Relaxed structures from a DFT study of gaseous NHEt; name: ethylaminyl radical

They can include metastable forms and fragments. An ion may have rearranged or come apart. Learned potentials proposed many of the starting structures.

The neutral form of the molecule with SMILES CC[NH] (2 C, 6 H and 1 N atoms, doublet), relaxed in ωB97X-D3(BJ):
9
pbc="F F F"
C -0.929 -0.181 0.452
C 0.453 -0.158 -0.182
N 0.843 1.173 -0.569
H -1.674 0.2 -0.251
H -1.212 -1.197 0.742
H -0.949 0.453 1.341
H 1.204 -0.571 0.513
H 0.487 -0.821 -1.063
H 1.778 1.102 -0.983

The cation of the molecule with SMILES CC[NH] (2 C, 6 H and 1 N atoms, charge +1, singlet), relaxed in ωB97X-D3(BJ):
9
pbc="F F F"
C -0.755 -0.235 0.776
C 0.52 -0.088 0.061
N 0.626 0.395 -1.122
H -1.612 0.11 0.199
H -0.878 -1.289 1.049
H -0.685 0.317 1.72
H 1.447 -0.402 0.54
H -0.189 0.712 -1.64
H 1.526 0.48 -1.584

The anion of the molecule with SMILES CC[NH] (2 C, 6 H and 1 N atoms, charge -1, singlet), relaxed in ωB97X-D3(BJ):
9
pbc="F F F"
C -0.905 -0.188 0.446
C 0.485 -0.145 -0.2
N 0.81 1.2 -0.559
H -1.645 0.209 -0.258
H -1.2 -1.206 0.741
H -0.914 0.458 1.331
H 1.18 -0.635 0.538
H 0.45 -0.883 -1.05
H 1.738 1.19 -0.988
